Relaxed structures: Fm-3m CoSi2(111) on Pm-3m LaMg(111)

7 cells of CoSi2(111) on 3 of LaMg(111), with [2-31] along [1-21]; the film is strained by −2.2% and −2.2% in the plane and +1.9% along its normal. The learned potential PET-MAD placed the film on the substrate, for up to three pairs of terminations. DFT then relaxed up to 6 Å on each side of the interface, with the rest of the substrate held and the rest of the film rigid, and the same atoms of each slab alone.

The interface (28 Co, 18 La, 18 Mg and 56 Si atoms), relaxed in r2SCAN+rVV10:
120
Lattice="0 9.7084 0 -8.4078 -4.8542 0 0 0 38.4" pbc="T T F"
Mg -8.405 -1.63 7.066
Mg -5.602 3.224 7.066
Mg -2.8 8.079 7.066
La -2.802 1.605 7.986
La -5.605 6.459 7.986
La 0.001 6.459 7.986
Mg -5.605 -0.012 8.876
Mg -2.803 4.842 8.876
Mg 0 9.697 8.876
La -5.609 3.231 10.214
La -0.004 3.232 10.214
La -2.806 8.086 10.214
Mg -2.803 1.615 11.348
Mg -5.605 6.469 11.348
Mg 0 6.469 11.348
La -5.605 0 12.45
La 0 0 12.45
La -2.803 4.854 12.45
Mg -2.803 -1.618 13.594
Mg -5.605 3.236 13.594
Mg 0 3.236 13.594
La -5.632 -3.235 14.966
La -8.397 1.625 14.966
La -2.831 1.647 14.967
Mg -5.483 -0.092 15.729
Mg -0.194 -0.044 15.747
Mg -2.78 5.052 15.724
La -5.618 3.288 16.716
La -0.011 3.256 16.675
La -2.807 8.069 18.593
Mg -6.028 -2.532 18.775
La -5.331 0.955 18.816
Mg -1.966 1.606 18.772
La -7.711 4.147 18.819
La -3.749 4.599 18.813
Mg -0.398 5.741 18.805
Si -8.405 -1.634 19.717
Si -4.865 -1.037 20.79
Si -1.26 -0.135 20.799
Si -7.234 1.815 20.788
Si -3.55 2.519 20.776
Si -6.007 5.358 20.779
Si -2.273 6.001 20.804
Co -8.079 -3.347 21.291
Co -7.076 -0.488 21.286
Co -1.641 3.808 21.296
Co -3.311 0.424 21.434
Co -5.596 3.235 21.394
Co -4.316 6.614 21.436
Co -0.761 7.5 21.443
Si -5.321 1.087 22.194
Si -7.596 4.064 22.198
Si -3.871 4.54 22.199
Si -6.322 -2.369 22.291
Si -1.68 1.796 22.292
Si -0.389 5.4 22.297
Si -2.796 8.083 22.256
Si -8.007 -3.67 23.709
Si -6.824 -0.277 23.706
Si -3.234 0.434 23.744
Si -5.59 3.225 23.705
Si -1.946 3.903 23.711
Si -4.361 6.664 23.747
Si -0.779 7.425 23.752
Co -6.389 -2.332 24.524
Co -5.246 1.132 24.48
Co -1.61 1.825 24.523
Co -7.589 3.963 24.484
Co -3.958 4.58 24.485
Co -0.389 5.317 24.529
Co -2.798 8.079 24.529
Si -7.21 1.871 25.348
Si -3.623 2.506 25.344
Si -5.963 5.292 25.34
Si -8.403 -1.633 25.353
Si -4.807 -0.935 25.352
Si -1.195 -0.244 25.356
Si -2.39 5.995 25.355
Si -6.394 -2.335 26.829
Si -5.193 1.133 26.829
Si -1.59 1.826 26.829
Si -7.596 3.906 26.829
Si -3.992 4.6 26.829
Si -0.389 5.293 26.829
Si -2.791 8.067 26.829
Co -8.395 -1.639 27.648
Co -4.792 -0.946 27.648
Co -1.188 -0.252 27.648
Co -7.194 1.828 27.648
Co -3.591 2.521 27.648
Co -5.993 5.295 27.648
Co -2.39 5.989 27.648
Si -7.996 -3.722 28.465
Si -6.795 -0.255 28.465
Si -3.192 0.439 28.465
Si -5.594 3.213 28.465
Si -1.99 3.906 28.465
Si -4.393 6.68 28.465
Si -0.789 7.373 28.465
Si -8.395 -1.643 29.944
Si -4.792 -0.95 29.944
Si -1.188 -0.256 29.944
Si -7.194 1.824 29.944
Si -3.591 2.518 29.944
Si -5.993 5.291 29.944
Si -2.39 5.985 29.944
Co -7.993 -3.723 30.779
Co -6.792 -0.256 30.779
Co -3.189 0.437 30.779
Co -5.591 3.211 30.779
Co -1.988 3.905 30.779
Co -4.39 6.678 30.779
Co -0.786 7.372 30.779
Si -6.394 -2.335 31.433
Si -5.193 1.133 31.433
Si -1.589 1.826 31.433
Si -7.595 3.907 31.433
Si -3.991 4.6 31.433
Si -0.388 5.294 31.433
Si -2.79 8.067 31.433

The strained slab of Fm-3m CoSi2(111) alone (28 Co and 56 Si atoms), relaxed in r2SCAN+rVV10:
84
Lattice="0 9.7084 0 -8.4078 -4.8542 0 0 0 24" pbc="T T F"
Si -8.39 -1.605 6.609
Si -4.787 -0.912 6.609
Si -1.183 -0.218 6.609
Si -7.189 1.862 6.609
Si -3.586 2.555 6.609
Si -5.988 5.329 6.609
Si -2.385 6.023 6.609
Co -7.995 -3.687 7.318
Co -6.794 -0.22 7.318
Co -3.191 0.474 7.318
Co -5.593 3.248 7.318
Co -1.989 3.941 7.318
Co -4.392 6.715 7.318
Co -0.788 7.408 7.318
Si -6.399 -2.302 8.136
Si -2.796 -1.609 8.136
Si -5.198 1.165 8.137
Si -1.595 1.858 8.136
Si -7.6 3.939 8.136
Si -3.997 4.632 8.136
Si -0.394 5.326 8.137
Si -7.992 -3.699 9.625
Si -6.791 -0.232 9.625
Si -3.188 0.461 9.625
Si -5.59 3.235 9.625
Si -1.986 3.929 9.625
Si -4.389 6.703 9.625
Si -0.785 7.396 9.625
Co -6.399 -2.313 10.44
Co -5.198 1.155 10.44
Co -1.594 1.848 10.44
Co -7.6 3.928 10.44
Co -3.997 4.622 10.44
Co -0.393 5.315 10.44
Co -2.796 8.089 10.44
Si -8.402 -1.621 11.242
Si -4.799 -0.928 11.242
Si -1.195 -0.234 11.242
Si -7.201 1.846 11.242
Si -3.597 2.54 11.242
Si -6 5.313 11.242
Si -2.396 6.007 11.242
Si -6.394 -2.326 12.739
Si -5.193 1.141 12.739
Si -1.59 1.834 12.739
Si -7.595 3.915 12.739
Si -3.992 4.608 12.739
Si -0.389 5.302 12.739
Si -2.791 8.075 12.739
Co -8.395 -1.631 13.558
Co -4.791 -0.938 13.558
Co -1.188 -0.244 13.558
Co -7.194 1.836 13.558
Co -3.59 2.53 13.558
Co -5.993 5.303 13.558
Co -2.389 5.997 13.558
Si -7.996 -3.714 14.375
Si -6.795 -0.246 14.375
Si -3.191 0.447 14.375
Si -5.593 3.221 14.375
Si -1.99 3.914 14.375
Si -4.392 6.688 14.375
Si -0.789 7.382 14.375
Si -8.395 -1.635 15.853
Si -4.791 -0.941 15.853
Si -1.188 -0.248 15.853
Si -7.194 1.832 15.853
Si -3.59 2.526 15.853
Si -5.993 5.3 15.853
Si -2.389 5.993 15.853
Co -7.993 -3.715 16.688
Co -6.792 -0.248 16.688
Co -3.188 0.446 16.688
Co -5.591 3.219 16.688
Co -1.987 3.913 16.688
Co -4.389 6.687 16.688
Co -0.786 7.38 16.688
Si -6.393 -2.326 17.343
Si -5.192 1.141 17.343
Si -1.589 1.835 17.343
Si -7.594 3.915 17.343
Si -3.991 4.608 17.343
Si -0.388 5.302 17.343
Si -2.79 8.076 17.343

The interface (28 Co, 18 La, 18 Mg and 56 Si atoms), relaxed in r2SCAN+rVV10:
120
Lattice="0 9.7084 0 -8.4078 -4.8542 0 0 0 38.4" pbc="T T F"
La -5.607 -0.017 6.921
La -2.804 4.837 6.921
La -0.002 9.691 6.921
Mg -5.607 3.224 8.03
Mg -0.002 3.224 8.03
Mg -2.804 8.078 8.03
La -2.804 1.611 9.023
La -5.606 6.465 9.023
La -0.001 6.465 9.023
Mg -5.606 -0.004 10.177
Mg -2.803 4.85 10.177
Mg 0 9.704 10.177
La -2.805 -1.62 11.393
La -5.607 3.235 11.393
La -0.002 3.235 11.393
Mg -5.605 -3.236 12.488
Mg -2.803 1.618 12.488
Mg 0 6.472 12.488
La -5.605 0 13.632
La 0 0 13.632
La -2.803 4.854 13.632
Mg -8.206 -1.804 14.959
Mg -2.748 -1.345 14.956
Mg -5.878 3.148 14.958
La -2.9 2.005 15.93
La -0.298 6.19 15.923
La -5.236 6.362 15.944
Mg -0.005 -0.003 16.569
Mg -5.608 0.008 17.005
La -0.339 2.378 18.666
La -6.192 3.942 18.665
Mg -2.8 4.849 18.73
La -1.902 8.24 18.667
Mg -5.287 -2.139 19.217
Mg -7.645 0.785 19.213
Mg -3.919 1.369 19.218
Si -0.011 -0.002 20.546
Si -2.398 2.854 20.82
Si -4.756 5.505 20.806
Si -1.281 6.212 20.819
Si -7.21 -1.348 20.902
Si -3.649 -0.702 20.908
Si -5.988 2.056 20.907
Co -6.804 -3.487 21.32
Co -2.004 0.717 21.324
Co -8.038 2.769 21.321
Co -4.404 3.455 21.476
Co -0.799 4.177 21.483
Co -3.228 6.939 21.474
Co -5.611 0.002 21.555
Si -6.453 4.166 22.25
Si -5.232 -2.115 22.323
Si -7.632 0.721 22.328
Si -3.977 1.391 22.331
Si -0.395 2.044 22.254
Si -2.812 4.857 22.332
Si -1.583 8.35 22.253
Si -6.811 -3.486 23.726
Si -1.991 0.693 23.732
Si -8.017 2.774 23.725
Si -5.605 -0.003 23.839
Si -4.407 3.465 23.79
Si -0.801 4.149 23.791
Si -3.197 6.933 23.787
Co -0.397 2.063 24.539
Co -6.428 4.153 24.534
Co -1.601 8.33 24.536
Co -5.223 -2.103 24.571
Co -7.622 0.704 24.575
Co -3.99 1.382 24.577
Co -2.81 4.851 24.589
Si -7.225 -1.393 25.394
Si -3.605 -0.708 25.389
Si -0.008 -0.005 25.396
Si -6.011 2.083 25.39
Si -2.393 2.767 25.392
Si -4.827 5.529 25.392
Si -1.213 6.252 25.393
Si -5.217 -2.096 26.872
Si -7.619 0.678 26.872
Si -4.016 1.372 26.872
Si -0.412 2.065 26.872
Si -6.418 4.146 26.872
Si -2.814 4.839 26.872
Si -1.613 8.306 26.872
Co -7.217 -1.4 27.692
Co -3.614 -0.707 27.692
Co -6.016 2.067 27.692
Co -2.413 2.761 27.692
Co -4.815 5.535 27.692
Co -1.212 6.228 27.692
Co -0.011 9.695 27.692
Si -6.818 -3.483 28.509
Si -5.617 -0.015 28.509
Si -2.014 0.678 28.509
Si -8.019 2.758 28.509
Si -4.416 3.452 28.509
Si -0.813 4.145 28.509
Si -3.215 6.919 28.509
Si -7.217 -1.404 29.987
Si -3.614 -0.71 29.987
Si -6.016 2.063 29.987
Si -2.413 2.757 29.987
Si -4.815 5.531 29.987
Si -1.212 6.224 29.987
Si -0.011 9.691 29.987
Co -6.815 -3.484 30.822
Co -5.614 -0.017 30.822
Co -2.011 0.677 30.822
Co -8.016 2.757 30.822
Co -4.413 3.45 30.822
Co -0.81 4.144 30.822
Co -3.212 6.918 30.822
Si -5.216 -2.095 31.476
Si -7.618 0.678 31.476
Si -4.015 1.372 31.476
Si -0.411 2.065 31.476
Si -6.417 4.146 31.476
Si -2.814 4.839 31.476
Si -1.613 8.307 31.476
